Relaxed structures: MnCo3Ga2

Hydrostatic pressure was applied to MnCo3Ga2. The atoms and the lattice relaxed at each pressure.

MnCo3Ga2 (P-3m1), spin-polarized, relaxed in PBEsol (GPAW):
{"group": "P-3m1", "cell": {"a": 4.013, "c": 9.849}, "sites": [["Co", "2c", 0, 0, 0.2499], ["Co", "2d", "1/3", "2/3", 0.4171], ["Co", "2d", "1/3", "2/3", 0.918], ["Ga", "1a", 0, 0, 0], ["Ga", "1b", 0, 0, 0.5], ["Ga", "2d", "1/3", "2/3", 0.6735], ["Mn", "2d", "1/3", "2/3", 0.166]]}

MnCo3Ga2 (P-3m1), at 1.5 GPa, spin-polarized, relaxed in r2SCAN (VASP):
{"group": "P-3m1", "cell": {"a": 4.016, "c": 9.868}, "sites": [["Co", "2c", 0, 0, 0.2544], ["Co", "2d", "1/3", "2/3", 0.4197], ["Co", "2d", "1/3", "2/3", 0.9169], ["Ga", "1a", 0, 0, 0], ["Ga", "1b", 0, 0, 0.5], ["Ga", "2d", "1/3", "2/3", 0.6735], ["Mn", "2d", "1/3", "2/3", 0.1647]]}

MnCo3Ga2 (P-3m1), at 1.5 GPa, spin-polarized, relaxed in PBEsol (GPAW):
{"group": "P-3m1", "cell": {"a": 4.003, "c": 9.826}, "sites": [["Co", "2c", 0, 0, 0.2499], ["Co", "2d", "1/3", "2/3", 0.4171], ["Co", "2d", "1/3", "2/3", 0.9179], ["Ga", "1a", 0, 0, 0], ["Ga", "1b", 0, 0, 0.5], ["Ga", "2d", "1/3", "2/3", 0.6734], ["Mn", "2d", "1/3", "2/3", 0.1661]]}

MnCo3Ga2 (P-3m1), at 3 GPa, spin-polarized, relaxed in r2SCAN (VASP):
{"group": "P-3m1", "cell": {"a": 4.006, "c": 9.842}, "sites": [["Co", "2c", 0, 0, 0.2542], ["Co", "2d", "1/3", "2/3", 0.4196], ["Co", "2d", "1/3", "2/3", 0.9169], ["Ga", "1a", 0, 0, 0], ["Ga", "1b", 0, 0, 0.5], ["Ga", "2d", "1/3", "2/3", 0.6734], ["Mn", "2d", "1/3", "2/3", 0.1648]]}

MnCo3Ga2 (P-3m1), at 3 GPa, spin-polarized, relaxed in PBEsol (GPAW):
{"group": "P-3m1", "cell": {"a": 3.994, "c": 9.803}, "sites": [["Co", "2c", 0, 0, 0.2498], ["Co", "2d", "1/3", "2/3", 0.4171], ["Co", "2d", "1/3", "2/3", 0.9179], ["Ga", "1a", 0, 0, 0], ["Ga", "1b", 0, 0, 0.5], ["Ga", "2d", "1/3", "2/3", 0.6732], ["Mn", "2d", "1/3", "2/3", 0.1661]]}

MnCo3Ga2 (P-3m1), at 6 GPa, spin-polarized, relaxed in r2SCAN (VASP):
{"group": "P-3m1", "cell": {"a": 3.987, "c": 9.793}, "sites": [["Co", "2c", 0, 0, 0.2538], ["Co", "2d", "1/3", "2/3", 0.4194], ["Co", "2d", "1/3", "2/3", 0.9169], ["Ga", "1a", 0, 0, 0], ["Ga", "1b", 0, 0, 0.5], ["Ga", "2d", "1/3", "2/3", 0.6732], ["Mn", "2d", "1/3", "2/3", 0.1649]]}

MnCo3Ga2 (P-3m1), at 6 GPa, spin-polarized, relaxed in PBEsol (GPAW):
{"group": "P-3m1", "cell": {"a": 3.977, "c": 9.76}, "sites": [["Co", "2c", 0, 0, 0.2497], ["Co", "2d", "1/3", "2/3", 0.4171], ["Co", "2d", "1/3", "2/3", 0.9179], ["Ga", "1a", 0, 0, 0], ["Ga", "1b", 0, 0, 0.5], ["Ga", "2d", "1/3", "2/3", 0.673], ["Mn", "2d", "1/3", "2/3", 0.1661]]}
